Relaxed point defects in BaCuScS3 (Cmcm)

Each is one defect in a periodic cell, named by the atoms that it adds and removes. Nearby atoms may have rearranged, and its site needn't be the most stable one. Unless it was free, the lattice is the bulk crystal's, which may come from another functional.

S in place of one Cu atom (Ba10Cu9S31Sc10, charge +1), loosely relaxed in r2SCAN:
60
Lattice="0 0 9.8059 -9.7334 -6.7235 0 9.7334 -6.7235 0" pbc="T T T"
Sc 5.875 -6.741 0
Sc -2.067 -6.625 0.015
Sc -0.007 -0.016 0.001
S -3.906 -8.415 0.501
S 3.864 -8.399 0.521
S -1.956 -1.719 0.521
S 1.928 -1.715 0.515
S -0.128 -8.466 0.565
S -0.015 -12.638 2.448
Ba 1.995 -10.312 2.449
Ba -2.005 -10.236 2.442
Cu -7.806 -7.204 2.45
Cu -3.89 -7.201 2.45
Cu 3.958 -7.149 2.449
S -5.845 -5.951 2.448
S 5.864 -5.901 2.447
S -2.079 -5.83 2.449
S 2.16 -5.726 2.441
Ba -0.011 -3.491 2.447
Ba -3.939 -3.418 2.447
Ba 3.931 -3.333 2.435
S 0.5 -7.662 2.479
Cu 7.789 -7.203 2.45
S -0.168 -8.488 4.357
S -3.915 -8.417 4.394
S 3.861 -8.399 4.374
S -1.957 -1.722 4.376
S 1.926 -1.717 4.379
Sc -5.881 -6.74 4.904
Sc 5.877 -6.741 4.897
Sc -2.078 -6.632 4.887
Sc 2.088 -6.599 4.948
Sc -0.008 -0.016 4.896
S -1.947 -11.74 5.425
S 1.93 -11.739 5.425
S 0.011 -5.053 5.397
S -3.948 -4.987 5.443
S 3.931 -4.982 5.446
Ba -3.877 -9.968 7.349
S 1.937 -7.547 7.35
Ba 1.928 -3.249 7.348
Ba 0.003 -10.073 7.354
Ba 3.876 -9.987 7.35
S -5.851 -7.546 7.352
S -1.933 -7.543 7.353
S 5.841 -7.55 7.351
Cu -7.785 -6.254 7.354
Cu -3.885 -6.256 7.353
Cu 0.002 -6.256 7.352
Cu 7.777 -6.256 7.353
Cu 3.89 -6.249 7.352
Ba -1.938 -3.276 7.35
S -0.007 -0.815 7.351
S -1.946 -11.737 9.278
S 1.931 -11.738 9.28
S -3.946 -4.986 9.261
S 0.009 -5.046 9.302
S 3.929 -4.98 9.254
Sc -5.878 -6.736 9.798
Sc 2.083 -6.604 9.753

S in place of one Sc atom (Ba10Cu10S31Sc9, charge +1), relaxed in r2SCAN:
60
Lattice="0 0 9.8059 -9.7334 -6.7235 0 9.7334 -6.7235 0" pbc="T T T"
Sc -1.94 -6.731 -0.001
Sc 1.932 -6.733 0.001
S -3.954 -8.408 0.518
S -0.004 -8.422 0.525
S 3.953 -8.406 0.522
S -1.708 -1.626 0.479
S 1.702 -1.626 0.481
Ba -1.946 -10.183 2.391
Ba 1.928 -10.183 2.392
Cu 7.806 -7.205 2.45
S -0.004 -12.603 2.472
Cu -7.811 -7.2 2.451
Cu -3.895 -7.212 2.457
Cu -0.003 -7.204 2.457
Cu 3.891 -7.208 2.459
S -5.859 -5.939 2.462
S -1.964 -5.926 2.458
S 1.952 -5.923 2.458
S 5.854 -5.942 2.462
Ba -3.938 -3.501 2.535
Ba 3.937 -3.494 2.531
Ba -0.016 -3.548 2.588
S -3.907 -8.454 4.383
S -0.007 -8.455 4.378
S 3.898 -8.451 4.385
S -1.927 -1.711 4.395
S 1.917 -1.714 4.395
Sc -0.004 -13.352 4.773
Sc -1.952 -6.778 4.9
Sc 1.939 -6.776 4.9
Sc -5.845 -6.735 4.921
Sc 5.84 -6.734 4.921
S -1.939 -11.748 5.423
S 1.934 -11.748 5.426
S -0.007 -5.054 5.417
S -3.905 -5.043 5.417
S 3.903 -5.045 5.417
Ba -3.897 -9.966 7.326
Ba 3.897 -9.971 7.332
Ba -1.964 -3.361 7.258
Ba 1.958 -3.357 7.258
S -5.86 -7.551 7.38
S -1.951 -7.543 7.361
S 1.942 -7.543 7.361
S 5.854 -7.545 7.379
Cu -3.908 -6.255 7.356
Cu -0.005 -6.259 7.359
Cu 3.9 -6.251 7.357
Cu -7.788 -6.236 7.354
Cu 7.785 -6.234 7.352
Ba -0.014 -10.034 7.453
S -0.002 -0.791 7.562
S -2.115 -11.655 9.237
S 2.103 -11.656 9.238
S -3.829 -4.967 9.273
S -0.004 -4.998 9.278
S 3.821 -4.966 9.273
S -0.004 -0.493 9.675
Sc -5.782 -6.551 9.764
Sc 5.775 -6.549 9.768

S in place of one Sc atom (Ba10Cu10S31Sc9, charge -1), loosely relaxed in r2SCAN:
60
Lattice="0 0 9.8059 -9.7334 -6.7235 0 9.7334 -6.7235 0" pbc="T T T"
Sc -5.824 -6.66 0.013
Sc -1.951 -6.72 0.002
Sc 1.943 -6.733 0.001
S -3.819 -8.392 0.549
S 0.015 -8.428 0.54
S 3.904 -8.394 0.532
S -2.18 -1.689 0.498
S 2.332 -1.814 0.632
S 0.001 -12.672 2.416
Ba -1.924 -10.209 2.393
Ba 1.945 -10.221 2.389
Cu -7.774 -7.195 2.444
Cu 7.753 -7.141 2.421
Ba 0.069 -3.394 2.405
Cu 0.006 -7.194 2.461
Cu 3.861 -7.171 2.455
Cu -3.846 -7.136 2.454
S -5.822 -5.878 2.492
S 1.938 -5.874 2.459
S 5.817 -5.886 2.462
S -1.907 -5.848 2.463
Ba -3.938 -3.472 2.507
Ba 3.957 -3.444 2.55
S -1.947 -1.694 4.35
S -3.868 -8.401 4.372
S 0.003 -8.442 4.377
S 3.88 -8.429 4.37
S 1.925 -1.682 4.427
Sc -0.011 -13.36 4.739
Sc -5.854 -6.713 4.916
Sc -1.919 -6.731 4.901
Sc 1.933 -6.736 4.903
Sc 5.831 -6.713 4.906
S -1.964 -11.724 5.408
S -3.878 -5.01 5.434
S 0.015 -4.999 5.428
S 1.928 -11.748 5.455
S 3.869 -5.016 5.451
Ba -3.933 -9.946 7.32
S 5.831 -7.545 7.347
Ba -1.935 -3.3 7.302
Ba 3.905 -9.994 7.355
S -1.924 -7.557 7.35
S 1.922 -7.576 7.353
S -5.847 -7.523 7.355
Cu -3.878 -6.258 7.357
Cu 3.863 -6.274 7.356
Cu -7.807 -6.237 7.407
Cu 0.007 -6.25 7.352
Cu 7.707 -6.19 7.351
Ba 1.914 -3.221 7.416
Ba 0.004 -10.114 7.517
S -0.07 -0.715 7.465
S -2.176 -11.62 9.233
S 3.804 -4.98 9.249
S 2.156 -11.646 9.26
S -3.817 -4.99 9.269
S 0.007 -5.027 9.285
S -0.219 -1.295 9.514
Sc 5.749 -6.534 9.757

S in place of one Sc atom (Ba10Cu10S31Sc9, charge -3), loosely relaxed in r2SCAN:
60
Lattice="0 0 9.8059 -9.7334 -6.7235 0 9.7334 -6.7235 0" pbc="T T T"
Sc 1.947 -6.75 0
S -0.409 -1.667 0.121
S 0.024 -8.455 0.548
S -3.797 -8.406 0.545
S 3.887 -8.399 0.557
S -2.429 -1.788 0.615
S 2.352 -1.788 0.558
S -0.013 -12.598 2.364
Ba -1.913 -10.213 2.402
Ba 1.947 -10.238 2.377
Cu -7.782 -7.124 2.355
Cu 0.009 -7.194 2.46
Cu -3.825 -7.146 2.452
Cu 3.851 -7.141 2.457
Cu 7.715 -7.057 2.45
S -5.792 -5.881 2.453
S -1.903 -5.856 2.468
S 1.928 -5.861 2.465
S 5.776 -5.819 2.463
Ba 0.044 -3.377 2.456
Ba 3.92 -3.39 2.511
Ba -3.955 -3.476 2.62
S -1.984 -1.646 4.347
S 1.989 -1.644 4.336
S -3.857 -8.398 4.371
S 0.015 -8.436 4.376
S 3.878 -8.385 4.379
Sc 0.026 -13.339 4.761
Sc -5.837 -6.683 4.887
Sc -1.903 -6.723 4.917
Sc 1.926 -6.715 4.918
Sc 5.842 -6.657 4.896
S -2.005 -11.656 5.391
S 2.039 -11.654 5.371
S -3.819 -5.006 5.468
S 0.008 -4.999 5.485
S 3.826 -4.985 5.463
S 0.032 -0.589 7.103
Ba -3.953 -9.981 7.321
Ba 3.962 -9.996 7.344
S -1.9 -7.632 7.346
S 1.934 -7.636 7.349
S -5.803 -7.516 7.314
S 5.821 -7.499 7.33
Cu -3.804 -6.296 7.361
Cu 0.024 -6.316 7.351
Cu 3.82 -6.283 7.351
Cu -7.704 -6.195 7.359
Cu 7.751 -6.22 7.363
Ba 0.033 -10.213 7.518
Ba -1.836 -3.095 7.455
Ba 1.853 -3.082 7.479
S -2.191 -11.622 9.23
S 2.227 -11.61 9.231
S 3.778 -4.986 9.24
S 0.027 -5.106 9.274
S -3.775 -5.011 9.252
Sc -5.811 -6.674 9.781
Sc -1.931 -6.733 9.797
Sc 5.761 -6.548 9.759

S in place of one Sc atom (Ba10Cu10S31Sc9, charge -2, atomic moments summing to 0.7 μB), loosely relaxed in r2SCAN:
60
Lattice="0 0 9.8059 -9.7334 -6.7235 0 9.7334 -6.7235 0" pbc="T T T"
Sc 1.941 -6.734 0.004
S -3.808 -8.399 0.546
S 0.02 -8.435 0.544
S 3.894 -8.388 0.552
S 2.328 -1.794 0.577
S -2.347 -1.745 0.606
S -0.004 -12.629 2.413
Ba -1.906 -10.207 2.398
Ba 1.935 -10.227 2.38
Cu -7.773 -7.142 2.376
Ba 0.049 -3.359 2.39
Cu 0.011 -7.188 2.462
Cu -3.827 -7.143 2.454
Cu 3.854 -7.14 2.458
Cu 7.74 -7.081 2.454
S -5.799 -5.878 2.467
S 1.928 -5.852 2.463
S -1.902 -5.845 2.466
S 5.796 -5.837 2.472
Ba 3.934 -3.4 2.522
Ba -3.941 -3.479 2.583
S -1.969 -1.671 4.348
S -3.856 -8.398 4.374
S 0.013 -8.432 4.379
S 3.878 -8.398 4.375
S 1.969 -1.659 4.353
Sc 0.015 -13.35 4.794
Sc -5.842 -6.699 4.9
Sc -1.908 -6.723 4.909
Sc 1.932 -6.718 4.91
Sc 5.84 -6.684 4.909
S -1.985 -11.691 5.411
S 1.999 -11.688 5.406
S 0.013 -4.991 5.448
S -3.843 -5.009 5.459
S 3.854 -4.996 5.457
S 0.024 -0.686 7.201
Ba -3.936 -9.966 7.327
S -1.896 -7.598 7.35
S -5.812 -7.52 7.331
Cu 0.019 -6.266 7.35
Ba 3.937 -9.994 7.354
S 1.933 -7.592 7.353
S 5.835 -7.519 7.352
Cu -3.821 -6.293 7.361
Cu 3.853 -6.268 7.356
Cu -7.764 -6.228 7.367
Cu 7.783 -6.243 7.36
Ba -1.883 -3.2 7.359
Ba 1.906 -3.152 7.427
Ba 0.027 -10.157 7.517
S -2.171 -11.635 9.232
S 2.191 -11.632 9.233
S 3.791 -4.973 9.248
S 0.015 -5.058 9.279
S -3.794 -4.999 9.256
Sc -5.818 -6.667 9.792
Sc -1.941 -6.721 9.804
Sc 5.743 -6.521 9.767
S -0.408 -1.493 9.777

Ba in place of one S atom (Ba11Cu10S29Sc10, charge +2), loosely relaxed in r2SCAN:
60
Lattice="0 0 9.8059 -9.7334 -6.7235 0 9.7334 -6.7235 0" pbc="T T T"
Sc -5.808 -6.756 0.045
Sc 5.812 -6.755 0.045
Sc 0.001 -0.031 0.002
Sc -2.037 -6.456 0.104
Sc 2.039 -6.456 0.103
S -1.958 -1.69 0.535
S 1.961 -1.691 0.535
S -3.767 -8.408 0.584
S 3.767 -8.405 0.582
Cu 0.002 -7.253 2.026
S 0.001 -12.586 2.45
Cu -7.798 -7.183 2.458
Cu -3.848 -7.2 2.532
Cu 3.853 -7.202 2.531
Cu 7.799 -7.181 2.458
S -5.795 -5.957 2.484
S 5.797 -5.955 2.485
S -1.936 -5.86 2.54
S 1.94 -5.86 2.539
Ba -3.897 -3.436 2.477
Ba -0.002 -3.44 2.475
Ba 3.903 -3.432 2.477
Ba -2.088 -10.242 2.658
Ba 2.085 -10.242 2.657
S -0.002 -8.307 4.111
S -1.965 -1.735 4.376
S 1.965 -1.734 4.377
S -3.843 -8.451 4.461
S 3.844 -8.452 4.461
Sc -5.758 -6.785 4.932
Sc 5.761 -6.785 4.933
Sc 0.001 -0.138 4.855
Sc -1.933 -6.669 4.957
Sc 1.932 -6.67 4.956
S -2.049 -11.853 5.369
S 2.052 -11.852 5.373
S -3.866 -5.048 5.506
S 0.001 -5.035 5.51
S 3.867 -5.049 5.506
Ba -0.009 -10.054 6.409
S 0 -0.788 7.346
Ba -3.89 -10.007 7.393
Ba 3.902 -10.008 7.392
S -5.816 -7.533 7.405
S 5.817 -7.533 7.406
Cu -3.826 -6.289 7.436
Cu 3.825 -6.291 7.436
Cu -7.784 -6.245 7.362
Cu 7.784 -6.244 7.361
Ba -1.945 -3.231 7.361
Ba 1.943 -3.23 7.363
S -1.868 -7.619 7.51
S 1.869 -7.623 7.506
Cu 0.001 -6.263 7.457
S -1.942 -11.721 9.287
S 1.943 -11.724 9.291
S -3.938 -4.946 9.308
S 0.001 -4.917 9.315
S 3.939 -4.949 9.304
Ba 0.004 -9.367 9.538

Ba in place of one S atom (Ba11Cu10S29Sc10, charge +4), relaxed in r2SCAN:
60
Lattice="0 0 9.8059 -9.7334 -6.7235 0 9.7334 -6.7235 0" pbc="T T T"
Sc 0.003 -13.414 -0.001
Ba 0.02 -9.027 0.009
Sc -5.923 -6.705 0.013
Sc 5.936 -6.69 0.01
S -3.697 -8.406 0.544
S 3.684 -8.404 0.541
S -1.948 -1.672 0.503
S 1.952 -1.675 0.504
Ba -0.002 -3.387 2.43
S 0.002 -12.614 2.465
Cu -3.844 -7.253 2.505
Cu -7.791 -7.198 2.453
Cu 3.85 -7.247 2.496
Cu 7.792 -7.197 2.453
S -5.773 -6.004 2.463
S 5.779 -5.999 2.461
S -1.988 -5.858 2.454
S 1.991 -5.854 2.456
Ba -3.913 -3.383 2.456
Ba 3.916 -3.384 2.46
Ba -2.136 -10.374 2.719
Ba 2.139 -10.379 2.729
Cu 0.004 -6.777 2.672
S 0 -8.457 4.1
S 3.862 -8.449 4.444
S -1.961 -1.74 4.372
S 1.962 -1.738 4.373
S -3.859 -8.45 4.451
Sc -5.789 -6.788 4.923
Sc 5.794 -6.789 4.922
Sc 0 -0.132 4.87
Sc -1.995 -6.689 4.963
Sc 1.999 -6.69 4.959
S -2.024 -11.857 5.405
S 2.028 -11.858 5.411
S 0.002 -5.067 5.419
S -3.868 -5.035 5.438
S 3.875 -5.038 5.436
Ba -0.001 -10.11 6.607
Ba -3.877 -9.953 7.317
Ba 3.882 -9.955 7.315
Cu 0.002 -6.254 7.348
Ba -1.929 -3.224 7.31
Ba 1.931 -3.222 7.302
S -5.843 -7.514 7.405
S 5.844 -7.514 7.405
Cu -7.785 -6.23 7.425
Cu -3.894 -6.238 7.361
Cu 3.894 -6.239 7.36
Cu 7.783 -6.226 7.419
S -0.001 -0.772 7.366
S -1.899 -7.566 7.496
S 1.902 -7.569 7.493
S -4.059 -4.868 9.241
S 4.064 -4.865 9.238
S -1.855 -11.589 9.28
S 1.857 -11.591 9.281
S 0 -5.195 9.391
Sc -2.29 -6.367 9.804
Sc 2.292 -6.357 9.801

Ba in place of one S atom (Ba11Cu10S29Sc10, charge +3, atomic moments summing to 0.5 μB), loosely relaxed in r2SCAN:
60
Lattice="0 0 9.8059 -9.7334 -6.7235 0 9.7334 -6.7235 0" pbc="T T T"
Sc -5.852 -6.749 0.033
Sc 5.856 -6.747 0.032
Sc -2.145 -6.415 0.058
Sc 2.146 -6.413 0.055
S -1.952 -1.685 0.524
S 1.956 -1.686 0.525
S -3.745 -8.407 0.572
S 3.745 -8.404 0.568
Cu 0.002 -7.087 2.273
S 0.001 -12.597 2.453
Cu -7.793 -7.192 2.456
Cu -3.853 -7.225 2.528
Cu 3.856 -7.224 2.524
Cu 7.793 -7.191 2.456
S -5.784 -5.977 2.477
S 5.786 -5.974 2.476
S -1.947 -5.879 2.509
S 1.95 -5.877 2.508
Ba -3.896 -3.421 2.472
Ba -0.005 -3.432 2.47
Ba 3.906 -3.419 2.472
Ba -2.112 -10.307 2.691
Ba 2.11 -10.309 2.694
S -0.002 -8.391 4.129
S -1.965 -1.74 4.374
S 1.965 -1.738 4.374
S -3.847 -8.458 4.462
S 3.849 -8.459 4.458
Sc -5.764 -6.792 4.928
Sc 5.768 -6.792 4.929
Sc 0 -0.142 4.856
Sc -1.947 -6.69 4.964
Sc 1.947 -6.69 4.96
S -2.045 -11.857 5.374
S 2.048 -11.857 5.378
S -3.856 -5.053 5.478
S 0.001 -5.068 5.495
S 3.858 -5.054 5.476
Ba -0.005 -10.095 6.505
Ba -1.936 -3.228 7.338
Ba 1.933 -3.228 7.337
Ba -3.891 -9.994 7.361
Ba 3.903 -9.996 7.359
S -5.824 -7.527 7.405
S 5.825 -7.527 7.405
Cu -3.84 -6.278 7.405
Cu 0.004 -6.297 7.446
Cu 3.839 -6.281 7.401
Cu -7.781 -6.242 7.37
Cu 7.78 -6.24 7.368
S -0.001 -0.779 7.35
S -1.882 -7.614 7.519
S 1.885 -7.62 7.516
S -1.908 -11.673 9.273
S 1.909 -11.677 9.275
S 0 -5.001 9.339
S -3.98 -4.922 9.281
S 3.982 -4.925 9.276
Ba 0.006 -9.277 9.665
Sc 0 -0.006 9.804

Ba in place of one Cu atom (Ba11Cu9S30Sc10, charge +1), relaxed in r2SCAN:
60
Lattice="0 0 9.8059 -9.7334 -6.7235 0 9.7334 -6.7235 0" pbc="T T T"
S 0.015 -8.681 0.244
S -3.87 -8.409 0.504
S 3.879 -8.41 0.504
S -1.943 -1.729 0.519
S 1.946 -1.731 0.519
S 0.002 -12.667 2.449
Ba -1.945 -10.265 2.442
Ba -0.002 -7.023 2.443
S -5.87 -5.928 2.449
S 5.873 -5.925 2.449
S -2.343 -5.614 2.447
Ba -0.001 -3.343 2.449
Ba 4.018 -3.272 2.446
Ba 1.95 -10.268 2.45
Cu -7.79 -7.201 2.451
Cu -3.926 -7.201 2.45
Cu 3.928 -7.198 2.45
Cu 7.793 -7.2 2.451
S 2.342 -5.614 2.45
Ba -4.017 -3.267 2.452
S -3.873 -8.412 4.394
S 3.872 -8.41 4.394
S -1.944 -1.73 4.38
S 1.946 -1.73 4.381
S -0.001 -8.674 4.652
Sc -5.889 -6.736 4.91
Sc 5.893 -6.735 4.909
Sc 0.001 -0.025 4.909
Sc -2.134 -6.665 5.011
Sc 2.137 -6.657 5.005
S -1.947 -11.791 5.434
S 1.953 -11.791 5.435
S 0.001 -5.103 5.352
S -3.967 -4.983 5.461
S 3.973 -4.982 5.46
S 1.971 -7.515 7.349
Ba 0.005 -10.109 7.353
Ba -3.838 -9.996 7.351
Ba 3.835 -9.994 7.351
S -5.836 -7.602 7.352
S 5.84 -7.6 7.351
S -1.967 -7.517 7.356
Cu -7.771 -6.328 7.353
Cu -3.929 -6.254 7.353
Cu 3.932 -6.254 7.352
Cu 7.775 -6.326 7.352
Cu 0 -6.246 7.353
Ba -1.93 -3.285 7.351
Ba 1.936 -3.288 7.35
S 0.002 -0.86 7.351
S -3.973 -4.979 9.242
S 3.971 -4.982 9.243
S -1.949 -11.788 9.267
S 1.951 -11.792 9.269
S 0.001 -5.103 9.353
Sc 2.141 -6.664 9.694
Sc -2.141 -6.65 9.699
Sc -5.893 -6.736 9.794
Sc 5.894 -6.736 9.795
Sc 0.002 -0.024 9.794

Ba in place of one Sc atom (Ba11Cu10S30Sc9, charge -1), relaxed in r2SCAN:
60
Lattice="0 0 9.8059 -9.7334 -6.7235 0 9.7334 -6.7235 0" pbc="T T T"
Sc 1.942 -6.722 -0.001
S -3.834 -8.417 0.526
S 0.002 -8.446 0.524
S 3.837 -8.417 0.526
S -2.234 -1.85 0.627
S 2.235 -1.849 0.625
Ba -1.962 -10.159 2.435
Ba 1.964 -10.161 2.434
Cu -3.88 -7.181 2.447
Cu 0 -7.199 2.449
Cu 3.883 -7.183 2.448
Ba 0.002 -3.421 2.437
Cu -7.736 -7.18 2.493
Cu 7.741 -7.184 2.499
S -5.823 -5.891 2.458
S -1.932 -5.89 2.455
S 1.933 -5.891 2.456
S 5.826 -5.894 2.46
Ba -3.951 -3.478 2.516
Ba 3.946 -3.473 2.517
S -0.001 -12.511 2.664
S -3.872 -8.418 4.372
S 0 -8.44 4.376
S 3.872 -8.417 4.374
S -1.982 -1.727 4.38
S 1.98 -1.722 4.377
Sc -5.847 -6.721 4.902
Sc -1.933 -6.723 4.902
Sc 1.932 -6.725 4.902
Sc 5.849 -6.723 4.901
Sc -0.001 -0.001 4.9
S -1.978 -11.723 5.422
S 1.98 -11.722 5.422
S -3.87 -5.027 5.433
S 0.002 -5.009 5.425
S 3.873 -5.029 5.431
S 0 -0.937 7.14
Ba -3.938 -9.97 7.283
Ba 3.941 -9.972 7.285
S -5.823 -7.557 7.343
S -1.931 -7.556 7.348
S 1.934 -7.554 7.348
S 5.826 -7.553 7.343
Cu -7.735 -6.268 7.304
Cu 7.738 -6.263 7.305
Ba -0.001 -10.024 7.362
Cu -3.881 -6.265 7.358
Cu 3.883 -6.262 7.358
Cu 0.001 -6.248 7.355
Ba -1.952 -3.286 7.369
Ba 1.956 -3.286 7.366
S -2.233 -11.598 9.174
S 2.235 -11.598 9.171
S -3.835 -5.026 9.276
S 0.001 -5.001 9.279
S 3.836 -5.026 9.277
Sc -5.771 -6.723 9.804
Sc -1.941 -6.724 9.804
Sc 5.773 -6.722 9.804
Ba 0.002 0 9.802

Cu in place of one S atom (Ba10Cu11S29Sc10, charge +1), relaxed in r2SCAN:
60
Lattice="0 0 9.8059 -9.7334 -6.7235 0 9.7334 -6.7235 0" pbc="T T T"
Sc -5.894 -6.736 0.004
Sc 5.882 -6.733 0.003
Cu 0 -8.453 0.298
S -3.898 -8.418 0.521
S 3.89 -8.417 0.52
S -1.945 -1.707 0.52
S 1.934 -1.708 0.52
Cu -0.002 -7.213 2.343
S -0.002 -12.625 2.45
S -5.837 -5.91 2.449
S -1.929 -5.939 2.45
S 5.831 -5.91 2.448
Ba -1.977 -10.197 2.483
Ba 1.972 -10.195 2.486
Cu -7.788 -7.197 2.451
Cu -3.895 -7.197 2.454
Cu 3.892 -7.197 2.455
Cu 7.785 -7.196 2.451
S 1.924 -5.939 2.45
Ba -3.896 -3.451 2.463
Ba 0 -3.459 2.457
Ba 3.88 -3.451 2.462
S -0.007 -8.436 4.294
S -3.898 -8.441 4.382
S 3.885 -8.442 4.383
S -1.953 -1.723 4.372
S 1.943 -1.722 4.373
Sc -5.838 -6.74 4.898
Sc -1.955 -6.74 4.921
Sc 1.939 -6.74 4.92
Sc 5.827 -6.743 4.899
Sc -0.005 -0.031 4.886
S -1.97 -11.769 5.399
S 1.958 -11.767 5.4
S -3.878 -5.039 5.429
S 3.865 -5.044 5.434
S -0.007 -5.077 5.47
Ba -0.002 -10.078 7.146
Ba -3.905 -10.005 7.336
Ba 3.887 -10.002 7.337
Ba -1.93 -3.267 7.337
Ba 1.926 -3.266 7.335
S -0.002 -0.81 7.349
S -1.948 -7.597 7.414
S 1.927 -7.605 7.416
S -5.848 -7.539 7.357
S 5.84 -7.538 7.357
Cu -3.875 -6.265 7.355
Cu -0.007 -6.344 7.429
Cu 3.856 -6.281 7.356
Cu -7.785 -6.246 7.357
Cu 7.781 -6.248 7.357
S -1.919 -11.696 9.269
S 1.909 -11.696 9.272
S -3.94 -4.976 9.265
S -0.003 -5.039 9.305
S 3.93 -4.978 9.26
Sc -0.004 -13.432 9.8
Sc -2.104 -6.595 9.794
Sc 2.096 -6.594 9.793

Cu in place of one Ba atom (Ba9Cu11S30Sc10, charge -1), loosely relaxed in r2SCAN:
60
Lattice="0 0 9.8059 -9.7334 -6.7235 0 9.7334 -6.7235 0" pbc="T T T"
Sc 0.002 -13.409 0.02
Sc -5.833 -6.707 0.008
Sc 5.832 -6.709 0.008
Sc -1.977 -6.752 0.053
Sc 1.976 -6.752 0.052
Cu 0.012 -2.947 0.362
S -3.947 -8.451 0.537
S 0.001 -8.459 0.525
S 3.947 -8.452 0.537
S -1.891 -1.711 0.526
S 1.903 -1.707 0.526
S 5.826 -5.89 2.45
S -0.001 -12.582 2.457
Ba -1.995 -10.158 2.478
Ba 1.997 -10.161 2.478
Cu -7.82 -7.187 2.457
Cu -3.879 -7.193 2.458
Cu 0.002 -7.238 2.457
Cu 3.878 -7.194 2.458
Cu 7.817 -7.188 2.457
S -5.828 -5.889 2.451
S -1.908 -5.944 2.464
S 1.908 -5.943 2.464
Ba -3.676 -3.468 2.496
Ba 3.675 -3.471 2.496
S -0.001 -8.465 4.399
S -3.928 -8.44 4.389
S 3.925 -8.442 4.389
S 1.946 -1.65 4.407
S -1.947 -1.647 4.41
Sc -5.862 -6.729 4.9
Sc -1.932 -6.729 4.895
Sc 1.933 -6.73 4.896
Sc 5.858 -6.73 4.899
Sc 0.001 -0.016 4.895
S -1.951 -11.716 5.446
S 1.95 -11.717 5.443
S -3.887 -5.02 5.439
S 0.001 -5.05 5.431
S 3.889 -5.022 5.437
Cu 0 -6.253 7.345
Ba -1.929 -3.284 7.258
Ba 1.942 -3.286 7.255
Ba -3.906 -9.994 7.362
Ba 0.019 -9.995 7.362
Ba 3.873 -9.994 7.36
S -1.95 -7.552 7.382
S 1.951 -7.55 7.382
S -5.845 -7.542 7.373
S 5.844 -7.543 7.373
Cu -3.893 -6.256 7.36
Cu 3.892 -6.255 7.361
Cu -7.788 -6.248 7.359
Cu 7.787 -6.249 7.36
S 0 -0.813 7.367
S -1.959 -11.722 9.286
S 1.958 -11.723 9.289
S -3.885 -5.015 9.287
S -0.002 -5.035 9.313
S 3.883 -5.016 9.29

Cu in place of one Sc atom (Ba10Cu11S30Sc9, charge -2), loosely relaxed in r2SCAN:
60
Lattice="0 0 9.8059 -9.7334 -6.7235 0 9.7334 -6.7235 0" pbc="T T T"
S -3.818 -8.419 0.541
S 0.016 -8.431 0.535
S 3.86 -8.412 0.538
S -2.142 -1.831 0.538
S 2.165 -1.792 0.564
Ba 0.049 -3.308 2.314
S 0.014 -12.695 2.409
Ba 1.948 -10.255 2.385
Ba -1.902 -10.227 2.435
Cu -7.744 -7.182 2.434
Cu 7.772 -7.186 2.449
Cu -3.818 -7.15 2.448
Cu 0.014 -7.191 2.456
Cu 3.857 -7.159 2.451
S -5.798 -5.9 2.465
S 1.931 -5.855 2.453
S 5.834 -5.902 2.46
S -1.894 -5.847 2.455
Ba -3.922 -3.453 2.485
Ba 3.932 -3.427 2.462
S -3.848 -8.421 4.363
S 0.023 -8.442 4.37
S 3.886 -8.424 4.363
S -1.95 -1.716 4.382
S 1.976 -1.707 4.391
Sc -9.711 -6.723 4.904
Sc -5.834 -6.72 4.901
Sc -1.901 -6.721 4.9
Sc 1.942 -6.722 4.9
Sc 5.849 -6.724 4.901
S -1.947 -11.734 5.423
S 1.979 -11.735 5.415
S -3.845 -5.025 5.44
S 0.023 -5.002 5.43
S 3.889 -5.019 5.439
Ba -3.906 -9.997 7.32
Ba 3.946 -10.017 7.346
S -1.891 -7.599 7.346
S 1.933 -7.589 7.348
S -5.795 -7.548 7.334
S 5.831 -7.542 7.34
Cu 0.015 -6.254 7.345
Cu -7.739 -6.264 7.366
Cu -3.816 -6.298 7.354
Cu 3.857 -6.28 7.352
Cu 7.765 -6.263 7.356
Ba -1.912 -3.218 7.365
Ba 1.95 -3.19 7.411
S 0.016 -0.749 7.415
Ba 0.04 -10.14 7.488
S 2.169 -11.65 9.234
S -2.132 -11.631 9.274
S -3.82 -5.03 9.262
S 0.015 -5.011 9.263
S 3.862 -5.029 9.264
Sc -5.87 -6.724 9.803
Sc -1.946 -6.723 9.803
Sc 1.958 -6.72 9.804
Sc 5.819 -6.723 9.805
Cu 8.805 -6.748 9.788
